Relaxed crystal structures

Na3Li (R-3m), relaxed in r2SCAN:
{"group": "R-3m", "cell": {"a": 3.631, "c": 35.231}, "sites": [["Li", "3a", 0, 0, 0], ["Na", "3b", 0, 0, 0.5], ["Na", "6c", 0, 0, 0.2557]]}

Rb3Ba (R-3m), relaxed in r2SCAN:
{"group": "R-3m", "cell": {"a": 4.838, "c": 50.413}, "sites": [["Ba", "3a", 0, 0, 0], ["Rb", "3b", 0, 0, 0.5], ["Rb", "6c", 0, 0, 0.2529]]}
